Relaxed structures: Pm-3m BaNbO3(111) on P63/mmc Pr(0001)

3 cells of BaNbO3(111) on 7 of Pr(0001), with [11-2] along [5-4-10]; the film is strained by −1.5% and −1.5% in the plane and +1.4% along its normal. The learned potential PET-MAD placed the film on the substrate, for up to three pairs of terminations. DFT then relaxed up to 6 Å on each side of the interface, with the rest of the substrate held and the rest of the film rigid, and the same atoms of each slab alone.

The interface (15 Ba, 15 Nb, 45 O and 28 Pr atoms), relaxed in r2SCAN+rVV10:
103
Lattice="-1.8636 9.6834 0 -7.4543 -6.4556 0 0 0 35.84" pbc="T T F"
Pr -7.449 -4.309 7.018
Pr -5.586 -1.082 7.018
Pr -1.859 -1.082 7.018
Pr -7.449 2.146 7.018
Pr -3.722 2.146 7.018
Pr -5.586 5.374 7.018
Pr -1.859 5.374 7.018
Pr -5.581 -3.237 9.804
Pr -7.445 -0.009 9.804
Pr -3.718 -0.009 9.804
Pr -9.308 3.219 9.804
Pr -5.581 3.219 9.804
Pr -1.854 3.219 9.804
Pr -3.718 6.447 9.804
Pr -1.903 0.859 12.643
Pr -3.822 4.418 12.616
Pr -7.224 -2.181 12.665
Pr -7.586 4.327 12.93
Pr -1.801 7.312 12.932
Pr -5.41 1.173 12.954
Pr -3.687 -2.147 14.534
Pr -1.856 3.225 15.039
Pr -6.928 -0.347 15.54
Pr -0.522 -0.249 15.544
Pr -5.493 3.862 15.558
Pr -6.186 -4.231 17.081
Pr -4.275 1.055 17.079
Pr -2.508 6.447 17.074
Nb -7.433 2.163 17.755
Nb -3.7 -2.139 17.926
Nb -1.842 3.243 17.962
O -7.705 -3.741 19.095
O -4.958 -3.218 19.078
O -4.011 -0.511 19.076
O -8.681 1.089 19.11
O -5.866 1.621 19.108
O -3.091 2.131 19.095
O -7.737 3.792 19.113
O -2.167 4.885 19.091
O -4.001 6.995 19.073
Ba -6.818 -1.022 19.26
Ba -1.174 0.005 19.259
Ba -4.976 4.288 19.256
Nb -6.176 -4.3 20.337
Nb -4.334 1.085 20.337
Nb -2.454 6.48 20.336
O -6.492 -2.683 21.549
O -2.778 0.549 21.55
Ba -7.428 2.165 21.53
O -3.699 5.4 21.547
O -7.434 -5.368 21.552
Ba -3.7 -2.138 21.562
O -8.356 -0.529 21.552
O -5.568 0.005 21.552
O -4.631 2.709 21.552
Ba -1.838 3.24 21.563
O -6.487 4.854 21.552
O -2.775 8.09 21.553
Nb -6.808 -1.062 22.745
Nb -1.216 0.013 22.745
Nb -4.942 4.316 22.745
Ba -6.185 -4.292 23.919
O -8.049 -2.14 23.919
O -5.253 -1.602 23.919
O -2.458 -1.064 23.919
O -7.117 0.55 23.919
Ba -4.322 1.088 23.919
O -1.526 1.626 23.919
O -8.98 2.702 23.919
O -6.185 3.24 23.919
O -3.39 3.778 23.919
O -5.253 5.93 23.919
Ba -2.458 6.468 23.919
Nb -3.701 -2.138 25.192
Nb -7.428 2.166 25.192
Nb -1.837 3.242 25.192
O -7.753 -3.753 26.222
O -4.935 -3.202 26.221
O -4.006 -0.539 26.222
O -8.662 1.102 26.221
O -5.889 1.626 26.222
O -3.071 2.178 26.221
O -7.733 3.765 26.222
O -2.142 4.841 26.222
O -4.025 7.006 26.222
Ba -6.808 -1.062 26.508
Ba -1.217 0.014 26.508
Ba -4.945 4.318 26.508
Nb -6.188 -4.289 27.735
Nb -4.324 1.09 27.735
Nb -2.461 6.47 27.735
O -7.406 -5.366 28.575
O -6.508 -2.698 28.579
O -8.375 -0.51 28.572
O -5.543 0.013 28.575
O -2.784 0.566 28.572
O -4.644 2.682 28.579
O -6.511 4.869 28.572
O -3.679 5.393 28.575
O -2.78 8.061 28.579
Ba -3.702 -2.132 28.954
Ba -7.429 2.172 28.954
Ba -1.838 3.248 28.954

The strained slab of Pm-3m BaNbO3(111) alone (15 Ba, 15 Nb and 45 O atoms), relaxed in r2SCAN+rVV10:
75
Lattice="-1.8636 9.6834 0 -7.4543 -6.4556 0 0 0 24" pbc="T T F"
Nb -3.703 -2.109 6.618
Nb -7.43 2.195 6.618
Nb -1.839 3.271 6.618
O -7.707 -3.734 7.432
O -4.973 -3.207 7.43
O -4.021 -0.457 7.423
O -8.7 1.097 7.43
O -5.843 1.645 7.432
O -3.109 2.173 7.43
O -7.748 3.847 7.424
O -2.158 4.922 7.424
O -3.979 7.025 7.431
Ba -6.809 -1.033 7.692
Ba -1.219 0.043 7.692
Ba -4.946 4.347 7.692
Nb -6.19 -4.261 8.721
Nb -4.326 1.119 8.721
Nb -2.462 6.499 8.721
O -7.438 -5.345 9.903
O -6.501 -2.639 9.905
O -8.353 -0.5 9.908
O -5.574 0.035 9.903
O -2.762 0.576 9.908
O -4.637 2.741 9.905
O -6.489 4.88 9.908
O -3.711 5.414 9.903
O -2.774 8.12 9.904
Ba -3.705 -2.11 10.056
Ba -7.432 2.193 10.056
Ba -1.841 3.269 10.056
Nb -6.809 -1.034 11.125
Nb -1.219 0.042 11.125
Nb -4.946 4.346 11.125
Ba -6.186 -4.263 12.316
O -8.05 -2.111 12.316
O -5.254 -1.573 12.316
O -2.459 -1.035 12.316
O -7.118 0.579 12.316
Ba -4.323 1.117 12.316
O -1.527 1.655 12.316
O -8.982 2.73 12.316
O -6.186 3.268 12.316
O -3.391 3.806 12.316
O -5.254 5.958 12.316
Ba -2.459 6.496 12.316
Nb -3.702 -2.11 13.59
Nb -7.429 2.194 13.59
Nb -1.838 3.27 13.59
O -7.754 -3.725 14.619
O -4.936 -3.173 14.618
O -4.007 -0.511 14.619
O -8.663 1.13 14.618
O -5.89 1.655 14.619
O -3.072 2.206 14.618
O -7.734 3.793 14.619
O -2.143 4.869 14.619
O -4.026 7.034 14.619
Ba -6.809 -1.033 14.905
Ba -1.218 0.043 14.905
Ba -4.946 4.346 14.905
Nb -6.189 -4.261 16.132
Nb -4.325 1.119 16.132
Nb -2.462 6.498 16.132
O -7.407 -5.338 16.972
O -6.509 -2.67 16.976
O -8.376 -0.482 16.969
O -5.543 0.042 16.972
O -2.785 0.594 16.969
O -4.645 2.71 16.976
O -6.512 4.898 16.969
O -3.68 5.421 16.972
O -2.781 8.09 16.976
Ba -3.703 -2.104 17.351
Ba -7.43 2.2 17.351
Ba -1.839 3.276 17.351

The interface (15 Ba, 15 Nb, 45 O and 28 Pr atoms), relaxed in r2SCAN+rVV10:
103
Lattice="-1.8636 9.6834 0 -7.4543 -6.4556 0 0 0 34.56" pbc="T T F"
Pr -7.449 -4.309 6.593
Pr -5.586 -1.082 6.593
Pr -1.859 -1.082 6.593
Pr -7.449 2.146 6.593
Pr -3.722 2.146 6.593
Pr -5.586 5.374 6.593
Pr -1.859 5.374 6.593
Pr -5.581 -3.237 9.379
Pr -7.445 -0.009 9.379
Pr -3.718 -0.009 9.379
Pr -9.308 3.219 9.379
Pr -5.581 3.219 9.379
Pr -1.854 3.219 9.379
Pr -3.718 6.447 9.379
Pr -1.479 7.428 12.138
Pr -4.279 -1.904 12.178
Pr -1.808 0.832 12.225
Pr -3.647 4.22 12.251
Pr -7.393 4.301 12.367
Pr -7.607 -2.636 13.046
Pr -5.481 1.359 13.075
Pr -3.829 7.096 14.171
Pr -7.979 -0.164 15.547
Pr -2.707 0.761 15.548
Pr -6.115 4.929 15.521
Pr -8.824 2.971 15.85
Pr -5.051 -1.522 15.883
Pr -2.966 3.983 15.886
O -4.669 -3.114 17.616
O -6.599 -0.854 17.64
O -3.739 -0.284 17.619
O -1.055 0.262 17.57
O -8.386 1.252 17.614
O -2.819 2.308 17.636
O -7.429 4.012 17.58
O -4.737 4.498 17.596
O -1.808 5.104 17.616
Ba -7.471 -3.563 17.718
Ba -3.755 7.198 17.729
Ba -5.612 1.821 17.759
Nb -8.101 -0.319 18.802
Nb -2.521 0.741 18.799
Nb -6.236 5.034 18.792
Ba -4.997 -1.417 19.91
Ba -8.73 2.897 19.902
Ba -3.129 3.972 19.91
O -5.927 -4.111 20.027
O -7.789 -1.943 20.037
O -2.201 -0.868 20.034
O -1.274 1.808 20.036
O -5.932 3.432 20.044
O -4.997 6.108 20.036
O -2.192 6.662 20.04
O -6.86 0.741 20.052
O -4.066 1.281 20.051
Nb -7.482 -3.563 21.234
Nb -5.617 1.818 21.248
Nb -3.757 7.196 21.237
O -7.175 -5.17 22.425
O -6.246 -2.49 22.425
O -3.444 -1.95 22.423
Ba -8.108 -0.336 22.389
O -5.311 0.209 22.432
Ba -2.513 0.74 22.389
O -7.169 2.355 22.425
O -4.384 2.89 22.43
O -1.579 3.429 22.42
Ba -6.245 5.049 22.387
O -3.448 5.588 22.427
O -2.52 8.271 22.426
Nb -4.998 -1.412 23.626
Nb -8.725 2.892 23.626
Nb -3.135 3.968 23.626
Ba -7.481 -3.563 24.717
Ba -5.617 1.817 24.717
Ba -3.754 7.197 24.717
O -4.687 -3.02 24.844
O -6.545 -0.876 24.847
O -3.76 -0.341 24.844
O -0.954 0.2 24.847
O -8.414 1.284 24.844
O -2.823 2.36 24.844
O -7.487 3.962 24.844
O -4.682 4.504 24.847
O -1.896 5.038 24.844
Nb -8.107 -0.335 26.029
Nb -2.516 0.741 26.029
Nb -6.243 5.044 26.029
Ba -5.004 -1.408 27.064
Ba -8.732 2.896 27.064
Ba -3.141 3.972 27.064
O -5.901 -4.112 27.362
O -7.809 -1.897 27.389
O -2.218 -0.821 27.389
O -6.91 0.713 27.385
O -4.037 1.268 27.362
O -1.319 1.789 27.385
O -5.945 3.483 27.389
O -5.046 6.093 27.385
O -2.174 6.648 27.362
Nb -7.493 -3.561 28.115
Nb -5.629 1.818 28.115
Nb -3.765 7.198 28.115

The strained slab of Pm-3m BaNbO3(111) alone (15 Ba, 15 Nb and 45 O atoms), relaxed in r2SCAN+rVV10:
75
Lattice="-1.8636 9.6834 0 -7.4543 -6.4556 0 0 0 24" pbc="T T F"
Ba -7.412 -4.305 6.752
Ba -5.548 1.075 6.752
Ba -3.684 6.455 6.752
O -4.464 -3.761 7.044
O -6.55 -1.75 7.044
O -3.766 -0.948 7.045
O -0.959 -0.674 7.044
O -8.191 0.543 7.044
O -2.601 1.618 7.044
O -7.493 3.356 7.045
O -4.687 3.629 7.044
O -1.903 4.432 7.045
Nb -8.032 -1.077 7.887
Nb -2.442 -0.001 7.887
Nb -6.169 4.302 7.887
Ba -4.925 -2.154 9.116
Ba -8.653 2.15 9.116
Ba -3.062 3.226 9.116
O -5.852 -4.801 9.39
O -7.759 -2.716 9.384
O -2.168 -1.64 9.384
O -6.749 -0.023 9.384
O -3.988 0.578 9.39
O -1.158 1.053 9.384
O -5.895 2.664 9.384
O -4.885 5.357 9.384
O -2.125 5.958 9.39
Nb -7.409 -4.306 10.455
Nb -5.545 1.074 10.455
Nb -3.682 6.453 10.455
Ba -8.028 -1.079 11.608
Ba -2.438 -0.003 11.608
Ba -6.165 4.301 11.608
O -7.09 -5.902 11.721
O -6.187 -3.231 11.72
O -3.355 -2.711 11.723
O -5.226 -0.522 11.721
O -7.082 1.593 11.723
O -4.324 2.149 11.72
O -1.491 2.669 11.723
O -3.363 4.858 11.721
O -2.46 7.529 11.72
Nb -4.924 -2.154 12.895
Nb -8.651 2.149 12.895
Nb -3.06 3.225 12.895
Ba -7.407 -4.305 13.986
Ba -5.543 1.074 13.986
Ba -3.679 6.454 13.986
O -4.612 -3.763 14.113
O -6.471 -1.618 14.116
O -3.685 -1.084 14.113
O -0.88 -0.543 14.116
O -8.34 0.541 14.113
O -2.749 1.617 14.113
O -7.413 3.22 14.113
O -4.607 3.761 14.116
O -1.822 4.296 14.113
Nb -8.032 -1.078 15.298
Nb -2.442 -0.002 15.298
Nb -6.169 4.302 15.298
Ba -4.93 -2.15 16.333
Ba -8.657 2.153 16.333
Ba -3.066 3.229 16.333
O -5.827 -4.854 16.631
O -3.963 0.525 16.631
O -2.099 5.905 16.631
O -7.734 -2.64 16.658
O -2.144 -1.564 16.658
O -6.835 -0.03 16.654
O -1.245 1.046 16.654
O -5.871 2.74 16.658
O -4.972 5.35 16.654
Nb -7.418 -4.304 17.384
Nb -5.555 1.076 17.384
Nb -3.691 6.455 17.384
